Relaxed structures: P63/mmc Ta4AlC3(0001) on P-3m1 Sb2Te(0001)

13 cells of Ta4AlC3(0001) on 7 of Sb2Te(0001), with [52-70] along [5-4-10]; the film is strained by +1.6% and +1.6% in the plane and −1.3% along its normal. The learned potential PET-MAD placed the film on the substrate, for up to three pairs of terminations. DFT then relaxed up to 6 Å on each side of the interface, with the rest of the substrate held and the rest of the film rigid, and the same atoms of each slab alone.

The strained slab of P63/mmc Ta4AlC3(0001) alone (13 Al, 39 C and 52 Ta atoms), relaxed in r2SCAN+rVV10:
104
Lattice="-2.1579 11.2126 0 -8.6315 -7.4751 0 0 0 23.04" pbc="T T F"
Ta -7.982 -5.335 6.683
Ta -6.156 -2.748 6.683
Ta -9.31 -2.46 6.683
Ta -1.176 -0.448 6.683
Ta -4.33 -0.16 6.683
Ta -7.484 0.127 6.683
Ta -2.504 2.427 6.683
Ta -5.658 2.715 6.683
Ta -8.812 3.002 6.683
Ta -3.832 5.302 6.683
Ta -6.986 5.59 6.683
Ta -2.006 7.89 6.683
Ta -5.16 8.177 6.683
C -4.661 -3.798 7.819
C -7.814 -3.511 7.819
C -2.835 -1.211 7.82
C -5.989 -0.923 7.82
C -9.142 -0.636 7.819
C -1.009 1.377 7.819
C -4.163 1.664 7.819
C -7.317 1.952 7.819
C -10.47 2.239 7.82
C -2.337 4.252 7.82
C -5.491 4.539 7.82
C -8.644 4.827 7.819
C -3.665 7.127 7.819
Ta -6.316 -4.561 9.11
Ta -4.49 -1.973 9.11
Ta -7.644 -1.686 9.11
Ta -2.664 0.614 9.11
Ta -5.818 0.902 9.11
Ta -8.972 1.189 9.11
Ta -0.838 3.202 9.11
Ta -3.992 3.489 9.11
Ta -7.146 3.777 9.11
Ta -10.3 4.064 9.11
Ta -2.166 6.077 9.11
Ta -5.32 6.364 9.11
Ta -3.494 8.952 9.11
C -7.983 -5.33 10.438
C -6.157 -2.742 10.438
C -9.311 -2.455 10.438
C -1.177 -0.442 10.438
C -4.331 -0.155 10.438
C -7.485 0.133 10.438
C -2.505 2.433 10.438
C -5.659 2.72 10.438
C -8.813 3.008 10.438
C -3.833 5.308 10.438
C -6.987 5.595 10.438
C -2.007 7.895 10.438
C -5.161 8.183 10.438
Ta -4.663 -3.796 11.739
Ta -7.817 -3.508 11.739
Ta -2.837 -1.208 11.739
Ta -5.991 -0.921 11.739
Ta -9.145 -0.633 11.739
Ta -1.011 1.379 11.739
Ta -4.165 1.666 11.739
Ta -7.319 1.954 11.739
Ta -10.473 2.242 11.739
Ta -2.339 4.254 11.739
Ta -5.493 4.542 11.739
Ta -8.647 4.829 11.739
Ta -3.667 7.129 11.739
C -6.325 -4.563 13.014
C -4.499 -1.975 13.014
C -7.653 -1.688 13.014
C -2.673 0.612 13.014
C -5.827 0.9 13.014
C -8.981 1.187 13.014
C -0.848 3.2 13.014
C -4.001 3.487 13.014
C -7.155 3.775 13.014
C -10.309 4.062 13.014
C -2.175 6.075 13.014
C -5.329 6.362 13.014
C -3.503 8.95 13.014
Ta -7.989 -5.329 14.181
Ta -6.163 -2.742 14.181
Ta -9.316 -2.454 14.181
Ta -1.183 -0.442 14.181
Ta -4.337 -0.154 14.181
Ta -7.491 0.133 14.181
Ta -2.511 2.434 14.181
Ta -5.665 2.721 14.181
Ta -8.819 3.008 14.181
Ta -3.839 5.309 14.181
Ta -6.993 5.596 14.181
Ta -2.013 7.896 14.181
Ta -5.167 8.184 14.181
Al -4.66 -3.794 16.352
Al -7.814 -3.507 16.352
Al -2.834 -1.207 16.352
Al -5.988 -0.919 16.352
Al -9.142 -0.632 16.352
Al -1.008 1.381 16.352
Al -4.162 1.668 16.352
Al -7.316 1.956 16.352
Al -10.47 2.243 16.352
Al -2.336 4.256 16.352
Al -5.49 4.543 16.352
Al -8.644 4.831 16.352
Al -3.664 7.131 16.352

The interface (13 Al, 39 C, 42 Sb, 52 Ta and 21 Te atoms), relaxed in r2SCAN+rVV10:
167
Lattice="-2.1579 11.2126 0 -8.6315 -7.4751 0 0 0 40.96" pbc="T T F"
Sb -8.627 -7.472 6.776
Sb -6.469 -3.735 6.776
Sb -8.627 0.003 6.776
Sb -4.311 0.003 6.776
Sb -6.469 3.74 6.776
Sb -2.154 3.74 6.776
Sb -4.311 7.478 6.776
Sb -8.626 -4.976 8.292
Sb -6.468 -1.238 8.292
Sb -2.152 -1.238 8.292
Sb -8.626 2.5 8.292
Sb -4.31 2.5 8.292
Sb -6.468 6.237 8.292
Sb -2.152 6.237 8.292
Sb -8.635 -2.494 10.594
Sb -4.319 -2.494 10.594
Sb -6.477 1.243 10.594
Sb -2.162 1.243 10.594
Sb -8.635 4.981 10.594
Sb -4.319 4.981 10.594
Sb -2.162 8.718 10.594
Sb -6.474 -3.737 12.107
Sb -8.632 0 12.107
Sb -4.316 0 12.107
Sb 0 0 12.107
Sb -6.474 3.738 12.107
Sb -2.158 3.737 12.107
Sb -4.316 7.475 12.107
Te -8.632 -4.983 14.658
Te -6.474 -1.246 14.658
Te -2.158 -1.246 14.658
Te -8.632 2.492 14.658
Te -4.316 2.492 14.658
Te -6.474 6.229 14.658
Te -2.158 6.229 14.658
Sb -8.632 -2.492 16.349
Sb -4.316 -2.492 16.349
Sb -6.474 1.246 16.349
Sb -2.158 1.246 16.349
Sb -8.632 4.983 16.349
Sb -4.316 4.983 16.349
Sb -2.158 8.721 16.349
Te -2.157 3.738 18.236
Te -8.631 -7.431 18.323
Te -8.663 -0.033 18.32
Te -6.43 3.707 18.31
Te -6.533 -3.734 18.431
Te -4.293 7.421 18.429
Te -4.289 0.051 18.454
Sb -8.626 2.482 19.85
Sb -2.212 -1.142 20.249
Sb -6.547 -1.34 20.268
Sb -6.378 6.205 20.258
Sb -2.135 6.348 20.308
Sb -8.555 -5.057 20.351
Sb -4.423 2.476 20.374
Te -4.316 -2.506 21.844
Te -8.771 -2.668 22.244
Te -2.247 1.432 22.244
Te -4.089 4.972 22.246
Te -6.692 1.339 22.266
Te -8.576 4.724 22.269
Te -1.956 8.876 22.274
Ta -0.708 2.688 24.54
Ta -3.808 2.976 24.536
Ta -2.002 5.511 24.536
Ta -6.156 -5.084 24.62
Ta -4.328 -2.505 24.605
Ta -7.479 -2.224 24.63
Ta -2.513 0.089 24.628
Ta -5.65 0.366 24.62
Ta -8.815 0.652 24.557
Ta -6.981 3.246 24.558
Ta -10.145 3.537 24.557
Ta -5.156 5.835 24.628
Ta -3.34 8.416 24.618
C -7.817 -5.853 25.716
C -9.149 -2.98 25.745
C -7.319 -0.384 25.744
C -2.332 1.906 25.746
C -5.484 2.187 25.718
C -8.648 2.477 25.692
C -3.668 4.769 25.744
C -6.833 5.057 25.744
C -1.847 7.359 25.715
C -3.157 10.233 25.743
C -5.982 -3.265 25.767
C -4.162 -0.695 25.766
C -5.003 7.655 25.765
Ta -7.662 -4.043 27.013
Ta -2.676 -1.745 27.025
Ta -5.82 -1.452 27.024
Ta -8.988 -1.15 27.002
Ta -0.83 0.848 27.003
Ta -3.998 1.143 27.014
Ta -7.159 1.43 27.004
Ta -10.297 1.708 27.005
Ta -2.175 3.723 26.992
Ta -5.34 3.994 27.005
Ta -8.491 4.287 27.005
Ta -3.498 6.591 27.013
Ta -6.66 6.889 27.024
C -6.165 -5.103 28.343
C -4.331 -2.507 28.35
C -7.493 -2.22 28.342
C -2.502 0.087 28.342
C -5.664 0.378 28.343
C -8.812 0.658 28.339
C -0.683 2.666 28.339
C -3.834 2.959 28.338
C -6.992 3.243 28.338
C -10.14 3.527 28.338
C -2.005 5.541 28.339
C -5.157 5.824 28.343
C -3.325 8.415 28.343
Ta -7.814 -5.861 29.651
Ta -5.988 -3.274 29.651
Ta -9.142 -2.986 29.651
Ta -4.162 -0.686 29.651
Ta -7.316 -0.399 29.651
Ta -2.336 1.901 29.651
Ta -5.49 2.189 29.651
Ta -8.644 2.476 29.651
Ta -3.664 4.776 29.651
Ta -6.818 5.064 29.651
Ta -1.838 7.364 29.651
Ta -4.992 7.651 29.651
Ta -3.166 10.239 29.651
C -7.65 -4.04 30.926
C -2.67 -1.74 30.926
C -5.824 -1.453 30.926
C -8.978 -1.166 30.926
C -0.844 0.847 30.926
C -3.998 1.135 30.926
C -7.152 1.422 30.926
C -10.306 1.71 30.926
C -2.172 3.722 30.926
C -5.326 4.01 30.926
C -8.48 4.297 30.926
C -3.5 6.597 30.926
C -6.654 6.885 30.926
Ta -6.16 -5.095 32.093
Ta -4.334 -2.507 32.093
Ta -7.487 -2.219 32.093
Ta -2.508 0.081 32.093
Ta -5.662 0.368 32.093
Ta -8.815 0.656 32.093
Ta -0.682 2.668 32.093
Ta -3.836 2.956 32.093
Ta -6.989 3.243 32.093
Ta -10.143 3.531 32.093
Ta -2.01 5.543 32.093
Ta -5.163 5.831 32.093
Ta -3.338 8.418 32.093
Al -7.811 -5.86 34.264
Al -5.985 -3.272 34.264
Al -9.139 -2.985 34.264
Al -4.159 -0.685 34.264
Al -7.313 -0.397 34.264
Al -2.333 1.903 34.264
Al -5.487 2.19 34.264
Al -8.64 2.478 34.264
Al -3.661 4.778 34.264
Al -6.815 5.065 34.264
Al -1.835 7.365 34.264
Al -4.989 7.653 34.264
Al -3.163 10.24 34.264

The interface (13 Al, 39 C, 42 Sb, 52 Ta and 21 Te atoms), relaxed in r2SCAN+rVV10:
167
Lattice="-2.1579 11.2126 0 -8.6315 -7.4751 0 0 0 40.32" pbc="T T F"
Te -8.631 -4.982 6.629
Te -6.473 -1.245 6.629
Te -2.158 -1.245 6.629
Te -8.631 2.493 6.629
Te -4.315 2.493 6.629
Te -6.473 6.23 6.629
Te -2.158 6.23 6.629
Sb -8.627 -2.487 8.308
Sb -4.311 -2.487 8.308
Sb -6.469 1.251 8.308
Sb -2.153 1.251 8.308
Sb -8.627 4.988 8.308
Sb -4.311 4.988 8.308
Sb -2.153 8.726 8.308
Te -6.473 -3.736 10.271
Te -8.631 0.002 10.271
Te -4.315 0.002 10.271
Te 0.001 0.002 10.271
Te -6.473 3.739 10.271
Te -2.157 3.739 10.271
Te -4.315 7.477 10.271
Sb -8.632 -4.983 12.19
Sb -6.474 -1.246 12.19
Sb -2.158 -1.246 12.19
Sb -8.632 2.492 12.19
Sb -4.316 2.492 12.19
Sb -6.474 6.229 12.19
Sb -2.158 6.229 12.19
Te -8.632 -2.492 13.881
Te -4.316 -2.492 13.881
Te -6.474 1.246 13.881
Te -2.158 1.246 13.881
Te -8.632 4.983 13.881
Te -4.316 4.983 13.881
Te -2.158 8.721 13.881
Sb -6.474 -3.737 16.432
Sb -8.632 0 16.432
Sb -4.316 0 16.432
Sb 0 0 16.432
Sb -6.474 3.738 16.432
Sb -2.158 3.737 16.432
Sb -4.316 7.475 16.432
Sb -8.611 -4.986 17.985
Sb -6.512 -1.251 18.018
Sb -2.14 -1.213 18.01
Sb -8.632 2.492 17.968
Sb -4.326 2.468 17.979
Sb -6.453 6.19 18.02
Sb -2.177 6.245 17.974
Sb -4.325 -2.463 20.09
Sb -6.627 1.206 20.073
Sb -8.523 4.91 20.083
Sb -2.147 8.872 20.093
Sb -8.656 -2.382 20.229
Sb -2.057 1.239 20.261
Sb -4.379 4.919 20.258
Sb -6.479 -3.747 21.545
Sb -4.353 0.045 21.561
Sb -4.296 7.499 21.551
Sb -8.751 0.096 21.894
Sb -6.492 3.592 21.891
Sb -10.652 3.808 21.899
Sb -2.137 3.75 22.081
Al -8.624 2.491 24.018
Al -7.917 -5.74 24.132
Al -5.339 2.253 24.124
Al -1.843 7.233 24.134
Al -6.073 -3.245 24.194
Al -9.179 -2.976 24.231
Al -4.095 -0.587 24.194
Al -7.281 -0.403 24.173
Al -2.29 1.996 24.23
Al -3.592 4.739 24.232
Al -6.809 5.101 24.177
Al -4.926 7.591 24.196
Al -3.167 10.249 24.177
Ta -2.651 -1.73 26.327
Ta -5.792 -1.43 26.328
Ta -7.119 1.447 26.3
Ta -10.284 1.72 26.304
Ta -8.469 4.323 26.303
Ta -6.638 6.913 26.322
Ta -7.633 -4.015 26.361
Ta -8.952 -1.145 26.358
Ta -0.824 0.869 26.356
Ta -3.969 1.162 26.355
Ta -2.147 3.745 26.415
Ta -5.304 4.032 26.351
Ta -3.479 6.611 26.359
C -6.134 -5.079 27.528
C -4.309 -2.485 27.533
C -7.455 -2.194 27.542
C -2.484 0.095 27.539
C -5.641 0.393 27.527
C -8.782 0.684 27.519
C -6.975 3.268 27.517
C -10.119 3.541 27.519
C -5.148 5.855 27.539
C -3.308 8.443 27.529
C -0.652 2.683 27.561
C -3.821 2.977 27.557
C -1.982 5.574 27.56
Ta -7.793 -5.844 28.802
Ta -5.968 -3.252 28.798
Ta -9.117 -2.961 28.821
Ta -4.142 -0.666 28.797
Ta -7.292 -0.373 28.796
Ta -2.319 1.915 28.82
Ta -5.477 2.208 28.8
Ta -8.625 2.496 28.781
Ta -3.654 4.8 28.819
Ta -6.806 5.088 28.794
Ta -1.82 7.389 28.8
Ta -4.976 7.672 28.796
Ta -3.148 10.252 28.794
C -7.632 -4.019 30.116
C -2.652 -1.719 30.116
C -5.806 -1.431 30.116
C -8.96 -1.144 30.116
C -0.826 0.869 30.116
C -3.98 1.156 30.116
C -7.134 1.444 30.116
C -10.287 1.731 30.116
C -2.154 3.744 30.116
C -5.308 4.031 30.116
C -8.462 4.319 30.116
C -3.482 6.619 30.116
C -6.636 6.906 30.116
Ta -6.136 -5.071 31.423
Ta -4.31 -2.484 31.423
Ta -7.464 -2.196 31.423
Ta -2.485 0.104 31.423
Ta -5.638 0.391 31.423
Ta -8.792 0.679 31.423
Ta -0.659 2.691 31.423
Ta -3.812 2.979 31.423
Ta -6.966 3.266 31.423
Ta -10.12 3.554 31.423
Ta -1.986 5.566 31.423
Ta -5.14 5.854 31.423
Ta -3.314 8.441 31.423
C -7.797 -5.837 32.692
C -5.971 -3.249 32.692
C -9.125 -2.962 32.692
C -4.145 -0.662 32.692
C -7.299 -0.374 32.692
C -2.319 1.926 32.692
C -5.473 2.213 32.692
C -8.627 2.501 32.692
C -3.647 4.801 32.692
C -6.801 5.088 32.692
C -1.821 7.388 32.692
C -4.975 7.676 32.692
C -3.149 10.263 32.692
Ta -7.632 -4.016 33.867
Ta -2.652 -1.716 33.867
Ta -5.806 -1.429 33.867
Ta -8.96 -1.141 33.867
Ta -0.827 0.871 33.867
Ta -3.98 1.159 33.867
Ta -7.134 1.446 33.867
Ta -10.288 1.734 33.867
Ta -2.154 3.746 33.867
Ta -5.308 4.034 33.867
Ta -8.462 4.321 33.867
Ta -3.482 6.621 33.867
Ta -6.636 6.909 33.867

The strained slab of P63/mmc Ta4AlC3(0001) alone (13 Al, 39 C and 52 Ta atoms), relaxed in r2SCAN+rVV10:
104
Lattice="-2.1579 11.2126 0 -8.6315 -7.4751 0 0 0 23.04" pbc="T T F"
Al -7.8 -5.833 6.622
Al -5.975 -3.247 6.622
Al -9.13 -2.958 6.623
Al -4.15 -0.659 6.622
Al -7.307 -0.368 6.623
Al -2.327 1.929 6.622
Al -5.481 2.216 6.623
Al -8.633 2.504 6.623
Al -3.656 4.806 6.623
Al -6.807 5.093 6.623
Al -1.827 7.395 6.623
Al -4.983 7.679 6.623
Al -3.154 10.266 6.623
Ta -7.637 -4.011 8.832
Ta -2.657 -1.712 8.831
Ta -5.811 -1.424 8.831
Ta -8.965 -1.136 8.832
Ta -0.831 0.876 8.831
Ta -3.986 1.163 8.831
Ta -7.139 1.451 8.832
Ta -10.293 1.739 8.832
Ta -2.16 3.751 8.831
Ta -5.313 4.038 8.832
Ta -8.467 4.326 8.832
Ta -3.488 6.626 8.832
Ta -6.641 6.913 8.832
C -6.147 -5.065 10.021
C -4.321 -2.477 10.021
C -7.475 -2.189 10.021
C -2.495 0.111 10.02
C -5.649 0.398 10.021
C -8.803 0.685 10.022
C -0.67 2.698 10.021
C -3.823 2.985 10.021
C -6.977 3.273 10.021
C -10.131 3.561 10.021
C -1.998 5.573 10.021
C -5.151 5.86 10.021
C -3.325 8.448 10.021
Ta -7.812 -5.833 11.29
Ta -5.986 -3.245 11.29
Ta -9.14 -2.958 11.289
Ta -4.16 -0.658 11.289
Ta -7.314 -0.371 11.29
Ta -2.334 1.929 11.289
Ta -5.488 2.217 11.29
Ta -8.642 2.505 11.29
Ta -3.663 4.805 11.29
Ta -6.816 5.092 11.29
Ta -1.837 7.392 11.29
Ta -4.99 7.68 11.29
Ta -3.165 10.268 11.29
C -7.645 -4.011 12.601
C -2.665 -1.711 12.601
C -5.819 -1.423 12.601
C -8.973 -1.136 12.601
C -0.839 0.877 12.601
C -3.993 1.164 12.601
C -7.147 1.452 12.601
C -10.3 1.739 12.601
C -2.167 3.752 12.601
C -5.321 4.039 12.601
C -8.475 4.327 12.601
C -3.495 6.627 12.601
C -6.649 6.914 12.601
Ta -6.149 -5.063 13.908
Ta -4.324 -2.475 13.908
Ta -7.477 -2.188 13.908
Ta -2.498 0.112 13.908
Ta -5.651 0.4 13.908
Ta -8.805 0.687 13.908
Ta -0.672 2.7 13.908
Ta -3.825 2.987 13.908
Ta -6.979 3.275 13.908
Ta -10.133 3.562 13.908
Ta -2 5.575 13.908
Ta -5.153 5.862 13.908
Ta -3.328 8.45 13.908
C -7.81 -5.829 15.177
C -5.984 -3.241 15.177
C -9.138 -2.954 15.177
C -4.158 -0.653 15.177
C -7.312 -0.366 15.177
C -2.333 1.934 15.177
C -5.486 2.221 15.177
C -8.64 2.509 15.177
C -3.66 4.809 15.177
C -6.814 5.097 15.177
C -1.835 7.396 15.177
C -4.988 7.684 15.177
C -3.162 10.272 15.177
Ta -7.645 -4.008 16.352
Ta -2.666 -1.708 16.352
Ta -5.819 -1.42 16.352
Ta -8.973 -1.133 16.352
Ta -0.84 0.88 16.352
Ta -3.993 1.167 16.352
Ta -7.147 1.455 16.352
Ta -10.301 1.742 16.352
Ta -2.167 3.755 16.352
Ta -5.321 4.042 16.352
Ta -8.475 4.33 16.352
Ta -3.495 6.63 16.352
Ta -6.649 6.917 16.352
